Relaxed structures from a DFT study of Hf(NEtMe)4 adsorbed on bare Si(100), with buckled dimers (p(2×2))

They can include metastable forms and reference structures, such as a clean host or a free molecule. Learned potentials proposed many of the starting structures, and made any amorphous part.

A slab (C12H64HfN4Si112), relaxed in r2SCAN+rVV10 with the first 64 atoms held:
193
Lattice="15.3747 0 0 0 15.3747 0 0 0 33" pbc="T T F"
H 4.983 0.012 5.007
H 6.548 0.012 5.007
H 12.671 0.012 5.007
H 14.235 0.012 5.007
H 1.136 3.827 5
H 2.708 3.827 5
H 8.823 3.827 5
H 10.395 3.827 5
H 4.98 3.861 5
H 6.551 3.861 5
H 12.667 3.861 5
H 14.239 3.861 5
H 1.14 7.676 5.007
H 2.704 7.676 5.007
H 4.983 7.699 5.007
H 6.548 7.699 5.007
H 8.827 7.676 5.007
H 10.391 7.676 5.007
H 12.671 7.699 5.007
H 14.235 7.699 5.007
H 1.136 11.514 5
H 2.708 11.514 5
H 4.98 11.548 5
H 6.551 11.548 5
H 8.823 11.514 5
H 10.395 11.514 5
H 12.667 11.548 5
H 14.239 11.548 5
H 1.14 15.363 5.007
H 2.704 15.363 5.007
H 8.827 15.363 5.007
H 10.391 15.363 5.007
Si 0 0 5.929
Si 3.844 0 5.929
Si 7.687 0 5.929
Si 11.531 0 5.929
Si 0 3.844 5.929
Si 3.844 3.844 5.929
Si 7.687 3.844 5.929
Si 11.531 3.844 5.929
Si 0 7.687 5.929
Si 3.844 7.687 5.929
Si 7.687 7.687 5.929
Si 11.531 7.687 5.929
Si 0 11.531 5.929
Si 3.844 11.531 5.929
Si 7.687 11.531 5.929
Si 11.531 11.531 5.929
Si 0 1.922 7.287
Si 3.844 1.922 7.287
Si 7.687 1.922 7.287
Si 11.531 1.922 7.287
Si 0 5.766 7.287
Si 3.844 5.766 7.287
Si 7.687 5.766 7.287
Si 11.531 5.766 7.287
Si 0 9.609 7.287
Si 3.844 9.609 7.287
Si 7.687 9.609 7.287
Si 11.531 9.609 7.287
Si 0 13.453 7.287
Si 3.844 13.453 7.287
Si 7.687 13.453 7.287
Si 11.531 13.453 7.287
Si 5.76 1.953 8.63
Si 9.613 1.978 8.636
Si 5.76 5.706 8.636
Si 9.612 5.749 8.643
Si 13.455 5.705 8.641
Si 5.763 9.625 8.643
Si 1.92 9.67 8.641
Si 9.614 9.669 8.635
Si 5.761 13.394 8.635
Si 9.616 13.421 8.631
Si 13.452 1.93 8.653
Si 1.925 1.973 8.655
Si 1.926 5.736 8.657
Si 13.449 9.64 8.657
Si 1.922 13.444 8.652
Si 13.449 13.404 8.658
Si 1.937 0.024 9.939
Si 9.627 0.012 9.873
Si 1.923 7.715 9.903
Si 5.763 7.656 9.9
Si 9.611 7.718 9.9
Si 13.452 7.661 9.902
Si 5.754 15.362 9.868
Si 13.437 15.352 9.946
Si 5.754 3.829 10.088
Si 13.465 3.817 10.095
Si 1.94 3.854 10.127
Si 9.613 3.868 10.089
Si 5.761 11.505 10.089
Si 9.622 11.545 10.088
Si 13.432 11.522 10.128
Si 1.909 11.558 10.095
Si 7.689 15.366 11.124
Si 3.88 0.044 11.248
Si 0 7.688 11.228
Si 3.845 7.681 11.234
Si 7.688 7.686 11.225
Si 11.531 7.697 11.232
Si 0.003 0.001 11.258
Si 11.499 15.335 11.262
Si 0.005 3.837 11.52
Si 7.683 3.849 11.469
Si 11.539 3.857 11.491
Si 3.835 11.519 11.491
Si 7.692 11.522 11.468
Si 15.369 11.538 11.52
Si 3.865 3.807 11.55
Si 11.508 11.572 11.554
Si 7.624 1.779 12.605
Si 7.752 13.583 12.613
Si 11.484 1.832 12.74
Si 7.793 9.51 12.749
Si 3.889 13.555 12.722
Si 0.119 1.819 12.798
Si 3.885 1.773 12.833
Si 3.958 5.859 12.769
Si 7.581 5.861 12.751
Si 11.644 5.874 12.761
Si 15.273 5.871 12.764
Si 0.1 9.504 12.764
Si 3.731 9.504 12.766
Si 11.415 9.517 12.769
Si 11.473 13.603 12.844
Si 15.254 13.555 12.798
Si 13.476 0.895 13.51
Si 9.608 6.75 13.488
Si 1.931 6.752 13.5
Si 5.766 8.625 13.492
Si 13.442 8.624 13.499
Si 1.894 14.486 13.504
Si 9.507 1.072 13.804
Si 5.864 14.262 13.823
Si 5.86 1.263 14.068
Si 9.499 14.091 14.107
Si 1.974 1.315 14.199
Si 5.775 6.397 14.222
Si 13.456 6.396 14.223
Si 1.916 8.98 14.225
Si 9.598 8.975 14.22
Si 13.398 14.064 14.192
H 9.765 3.638 14.977
H 8.048 3.269 15.1
H 7.609 12.244 15.147
H 5.954 11.612 15.201
H 3.614 12.514 15.332
N 9.307 1.655 15.555
C 9.012 3.12 15.593
N 6.139 13.708 15.571
C 6.651 12.32 15.661
H 11.367 2.036 15.925
Hf 7.596 0.131 16.207
H 10.863 0.345 16.156
H 4.469 14.816 16.196
C 10.565 1.385 16.298
H 6.344 2.993 16.397
C 3.904 12.735 16.362
C 4.93 13.856 16.447
H 6.791 12.042 16.708
H 9.037 12.834 16.703
H 4.26 11.811 16.817
H 8.554 4.719 16.938
H 3.004 13.044 16.897
C 9 3.724 16.985
H 4.811 2.469 17.058
C 5.886 2.522 17.262
H 10.433 1.568 17.362
H 10.005 3.829 17.394
N 6.456 1.199 17.518
H 5.282 13.928 17.482
H 8.404 3.121 17.672
C 9.24 13.281 17.675
H 10.336 13.379 17.729
N 8.643 14.619 17.712
H 6.04 3.177 18.131
H 3.999 0.239 18.354
H 9.131 11.343 18.613
H 7.665 12.314 18.812
C 8.757 12.354 18.786
C 6.063 0.743 18.857
H 8.737 0.988 18.894
C 9.044 15.317 18.925
H 6.44 15.104 19.003
H 10.137 15.285 19.033
C 4.559 0.766 19.126
H 4.171 1.782 19.182
H 6.552 1.375 19.615
H 9.104 12.67 19.77
H 8.615 14.873 19.83
H 4.359 0.282 20.084

A slab (C12H64HfN4Si112), relaxed in r2SCAN+rVV10 with the first 64 atoms held:
193
Lattice="15.3747 0 0 0 15.3747 0 0 0 33" pbc="T T F"
H 4.983 0.012 5.007
H 6.548 0.012 5.007
H 12.671 0.012 5.007
H 14.235 0.012 5.007
H 1.136 3.827 5
H 2.708 3.827 5
H 8.823 3.827 5
H 10.395 3.827 5
H 4.98 3.861 5
H 6.551 3.861 5
H 12.667 3.861 5
H 14.239 3.861 5
H 1.14 7.676 5.007
H 2.704 7.676 5.007
H 4.983 7.699 5.007
H 6.548 7.699 5.007
H 8.827 7.676 5.007
H 10.391 7.676 5.007
H 12.671 7.699 5.007
H 14.235 7.699 5.007
H 1.136 11.514 5
H 2.708 11.514 5
H 4.98 11.548 5
H 6.551 11.548 5
H 8.823 11.514 5
H 10.395 11.514 5
H 12.667 11.548 5
H 14.239 11.548 5
H 1.14 15.363 5.007
H 2.704 15.363 5.007
H 8.827 15.363 5.007
H 10.391 15.363 5.007
Si 0 0 5.929
Si 3.844 0 5.929
Si 7.687 0 5.929
Si 11.531 0 5.929
Si 0 3.844 5.929
Si 3.844 3.844 5.929
Si 7.687 3.844 5.929
Si 11.531 3.844 5.929
Si 0 7.687 5.929
Si 3.844 7.687 5.929
Si 7.687 7.687 5.929
Si 11.531 7.687 5.929
Si 0 11.531 5.929
Si 3.844 11.531 5.929
Si 7.687 11.531 5.929
Si 11.531 11.531 5.929
Si 0 1.922 7.287
Si 3.844 1.922 7.287
Si 7.687 1.922 7.287
Si 11.531 1.922 7.287
Si 0 5.766 7.287
Si 3.844 5.766 7.287
Si 7.687 5.766 7.287
Si 11.531 5.766 7.287
Si 0 9.609 7.287
Si 3.844 9.609 7.287
Si 7.687 9.609 7.287
Si 11.531 9.609 7.287
Si 0 13.453 7.287
Si 3.844 13.453 7.287
Si 7.687 13.453 7.287
Si 11.531 13.453 7.287
Si 5.764 1.934 8.638
Si 13.456 1.936 8.646
Si 1.919 1.98 8.646
Si 9.612 1.974 8.647
Si 1.921 5.747 8.648
Si 5.763 5.706 8.634
Si 13.451 5.698 8.646
Si 5.766 9.63 8.647
Si 13.453 9.634 8.645
Si 1.922 9.678 8.64
Si 9.607 9.676 8.638
Si 1.925 13.441 8.641
Si 5.764 13.386 8.64
Si 9.616 13.439 8.645
Si 9.614 5.744 8.652
Si 13.446 13.404 8.652
Si 1.917 0.024 9.907
Si 9.642 0.026 9.917
Si 1.924 7.721 9.897
Si 5.765 7.656 9.897
Si 9.609 7.72 9.899
Si 13.453 7.66 9.895
Si 5.768 15.343 9.894
Si 13.446 15.362 9.926
Si 5.758 3.819 10.077
Si 13.452 3.811 10.107
Si 1.913 3.868 10.105
Si 9.626 3.857 10.11
Si 5.77 11.505 10.108
Si 13.445 11.511 10.104
Si 1.919 11.566 10.095
Si 9.601 11.556 10.094
Si 0 7.694 11.22
Si 3.846 7.686 11.228
Si 7.686 7.684 11.226
Si 11.533 7.702 11.225
Si 7.698 15.283 11.184
Si 0.004 15.35 11.231
Si 3.849 15.366 11.218
Si 11.541 15.345 11.278
Si 3.847 3.844 11.498
Si 7.679 3.847 11.472
Si 11.544 3.821 11.547
Si 15.367 3.821 11.522
Si 3.839 11.531 11.5
Si 7.689 11.548 11.518
Si 0.001 11.555 11.501
Si 11.516 11.568 11.497
Si 7.693 1.77 12.621
Si 0.07 1.756 12.73
Si 3.73 1.819 12.744
Si 15.274 5.875 12.75
Si 0.123 9.527 12.738
Si 11.405 9.539 12.74
Si 3.922 13.556 12.75
Si 11.554 1.775 12.842
Si 3.957 5.865 12.761
Si 7.577 5.86 12.755
Si 11.648 5.883 12.756
Si 3.74 9.506 12.761
Si 7.791 9.508 12.755
Si 7.692 13.571 12.775
Si 11.516 13.57 12.765
Si 15.218 13.552 12.796
Si 5.717 0.858 13.444
Si 1.929 6.756 13.485
Si 9.608 6.753 13.48
Si 5.768 8.619 13.496
Si 13.45 8.701 13.453
Si 1.887 14.433 13.478
Si 9.545 0.938 13.851
Si 13.543 0.971 13.933
Si 5.78 14.032 14.149
Si 9.608 13.956 14.115
Si 1.92 1.29 14.162
Si 5.769 6.386 14.226
Si 13.467 6.495 14.181
Si 1.92 8.979 14.212
Si 9.608 8.973 14.208
Si 13.356 13.959 14.222
H 9.564 3.679 14.623
H 13.053 3.709 14.586
H 14.786 3.468 14.806
H 7.901 3.203 14.976
C 13.807 3.333 15.28
C 8.928 3.177 15.357
N 9.364 1.771 15.539
N 13.581 1.897 15.582
H 11.361 4.552 15.673
H 7.398 1.076 15.839
H 0.031 14.998 16.041
H 13.784 3.921 16.197
Hf 11.481 1.675 16.337
H 0.18 2.026 16.299
H 8.967 3.724 16.297
H 8.651 0.001 16.418
C 8.355 1.052 16.378
H 10.714 14.277 16.488
C 14.62 1.551 16.618
C 11.359 4.651 16.761
C 14.893 0.09 16.883
H 10.459 5.217 17.033
H 12.232 5.26 17.012
H 13.991 14.892 17.082
N 11.371 3.349 17.426
H 14.308 2.061 17.539
H 12.007 13.631 17.467
C 11.146 14.314 17.499
H 0.182 0.024 17.748
N 11.635 0.299 17.759
C 8.167 1.619 17.774
H 7.782 2.638 17.764
H 9.726 12.85 18.154
H 7.439 1 18.302
H 9.097 1.601 18.346
C 10.11 13.813 18.493
H 9.269 14.503 18.572
C 11.156 3.491 18.866
C 12.328 0.406 19.032
H 10.235 4.073 19.022
H 12.881 1.343 19.104
H 13.045 14.959 19.143
H 10.973 2.507 19.296
H 12.457 5.193 19.265
H 13.244 3.623 19.437
H 10.532 13.673 19.489
C 12.31 4.165 19.598
H 11.634 0.36 19.879
H 12.11 4.191 20.67

A slab (H32Si112), relaxed in r2SCAN+rVV10 with the first 64 atoms held:
144
Lattice="15.3747 0 0 0 15.3747 0 0 0 26" pbc="T T F"
H 4.983 0.012 5.007
H 6.548 0.012 5.007
H 12.671 0.012 5.007
H 14.235 0.012 5.007
H 1.136 3.827 5
H 2.708 3.827 5
H 8.823 3.827 5
H 10.395 3.827 5
H 4.98 3.861 5
H 6.551 3.861 5
H 12.667 3.861 5
H 14.239 3.861 5
H 1.14 7.676 5.007
H 2.704 7.676 5.007
H 4.983 7.699 5.007
H 6.548 7.699 5.007
H 8.827 7.676 5.007
H 10.391 7.676 5.007
H 12.671 7.699 5.007
H 14.235 7.699 5.007
H 1.136 11.514 5
H 2.708 11.514 5
H 4.98 11.548 5
H 6.551 11.548 5
H 8.823 11.514 5
H 10.395 11.514 5
H 12.667 11.548 5
H 14.239 11.548 5
H 1.14 15.363 5.007
H 2.704 15.363 5.007
H 8.827 15.363 5.007
H 10.391 15.363 5.007
Si 0 0 5.929
Si 3.844 0 5.929
Si 7.687 0 5.929
Si 11.531 0 5.929
Si 0 3.844 5.929
Si 3.844 3.844 5.929
Si 7.687 3.844 5.929
Si 11.531 3.844 5.929
Si 0 7.687 5.929
Si 3.844 7.687 5.929
Si 7.687 7.687 5.929
Si 11.531 7.687 5.929
Si 0 11.531 5.929
Si 3.844 11.531 5.929
Si 7.687 11.531 5.929
Si 11.531 11.531 5.929
Si 0 1.922 7.287
Si 3.844 1.922 7.287
Si 7.687 1.922 7.287
Si 11.531 1.922 7.287
Si 0 5.766 7.287
Si 3.844 5.766 7.287
Si 7.687 5.766 7.287
Si 11.531 5.766 7.287
Si 0 9.609 7.287
Si 3.844 9.609 7.287
Si 7.687 9.609 7.287
Si 11.531 9.609 7.287
Si 0 13.453 7.287
Si 3.844 13.453 7.287
Si 7.687 13.453 7.287
Si 11.531 13.453 7.287
Si 13.456 1.938 8.643
Si 1.923 1.981 8.646
Si 5.765 1.955 8.639
Si 9.606 1.965 8.65
Si 5.764 5.708 8.64
Si 9.608 5.743 8.649
Si 13.455 5.708 8.637
Si 5.767 9.632 8.649
Si 1.92 9.667 8.637
Si 9.61 9.667 8.639
Si 1.918 13.437 8.642
Si 9.61 13.42 8.638
Si 13.452 13.394 8.646
Si 1.923 5.742 8.651
Si 13.452 9.633 8.651
Si 5.769 13.41 8.65
Si 1.919 0.023 9.907
Si 5.769 0.003 9.906
Si 1.922 7.715 9.899
Si 5.765 7.661 9.901
Si 9.61 7.715 9.901
Si 13.453 7.66 9.899
Si 9.606 15.373 9.905
Si 13.456 15.352 9.907
Si 5.758 3.829 10.1
Si 13.463 3.822 10.087
Si 1.93 3.863 10.115
Si 9.6 3.856 10.103
Si 5.775 11.519 10.103
Si 9.617 11.546 10.099
Si 13.445 11.512 10.115
Si 1.912 11.553 10.087
Si 0 0.001 11.249
Si 7.688 0 11.246
Si 3.844 0.06 11.221
Si 0 7.688 11.224
Si 3.842 7.686 11.228
Si 7.688 7.688 11.227
Si 11.533 7.69 11.228
Si 11.53 15.315 11.22
Si 3.85 3.826 11.532
Si 7.677 3.845 11.512
Si 15.372 3.845 11.513
Si 11.539 3.868 11.481
Si 0.003 11.53 11.513
Si 3.836 11.508 11.481
Si 7.698 11.532 11.512
Si 11.524 11.549 11.532
Si 11.538 1.833 12.707
Si 3.836 13.542 12.708
Si 0.112 1.826 12.784
Si 3.847 1.795 12.79
Si 7.575 1.825 12.78
Si 3.954 5.868 12.762
Si 7.575 5.873 12.762
Si 11.645 5.876 12.764
Si 15.269 5.875 12.762
Si 0.106 9.5 12.762
Si 3.729 9.5 12.764
Si 7.8 9.503 12.762
Si 11.421 9.507 12.762
Si 15.262 13.549 12.784
Si 7.802 13.551 12.78
Si 11.527 13.581 12.79
Si 9.573 0.863 13.495
Si 13.496 0.851 13.496
Si 9.609 6.747 13.494
Si 1.926 6.756 13.495
Si 5.766 8.628 13.493
Si 13.448 8.62 13.496
Si 1.878 14.525 13.496
Si 5.802 14.512 13.493
Si 5.73 1.341 14.189
Si 1.961 1.354 14.192
Si 5.763 6.406 14.22
Si 13.458 6.395 14.226
Si 1.917 8.98 14.225
Si 9.611 8.969 14.22
Si 9.646 14.033 14.191
Si 13.413 14.022 14.191

The free adsorbate (C12H32HfN4), relaxed in r2SCAN+rVV10:
49
C12H32HfN4
Hf 0.349 0.173 0.122
C -3.021 -1.406 -1.607
C -1.912 -1.831 -0.646
N -0.606 -1.282 -0.961
C 0.007 -1.91 -2.114
H -3.106 -0.318 -1.624
H -2.82 -1.746 -2.624
H -3.983 -1.825 -1.301
H -1.858 -2.932 -0.619
H -2.192 -1.519 0.368
H 0.997 -1.484 -2.298
H 0.134 -2.994 -1.963
H -0.573 -1.777 -3.037
C -3.265 0.841 1.809
C -1.763 0.802 2.079
N -0.943 1.435 1.057
C -1.152 2.862 0.945
H -3.494 0.408 0.833
H -3.642 1.864 1.822
H -3.808 0.28 2.573
H -1.561 1.262 3.06
H -1.445 -0.248 2.178
H -2.149 3.12 0.567
H -0.42 3.293 0.261
H -1.032 3.361 1.918
C 1.511 -3.27 1.52
C 2.185 -1.973 1.082
N 1.498 -0.764 1.512
C 1.631 -0.487 2.926
H 0.495 -3.31 1.121
H 1.458 -3.346 2.607
H 2.063 -4.138 1.152
H 3.227 -1.954 1.441
H 2.248 -1.969 -0.015
H 1.142 0.459 3.17
H 2.687 -0.401 3.219
H 1.179 -1.262 3.562
C 1.183 3.191 -2.51
C 0.932 1.701 -2.299
N 1.611 1.126 -1.147
C 3.053 1.142 -1.244
H 0.583 3.568 -3.34
H 2.231 3.385 -2.744
H 0.928 3.758 -1.613
H 1.212 1.156 -3.217
H -0.152 1.539 -2.178
H 3.399 0.684 -2.184
H 3.484 0.58 -0.414
H 3.47 2.156 -1.204
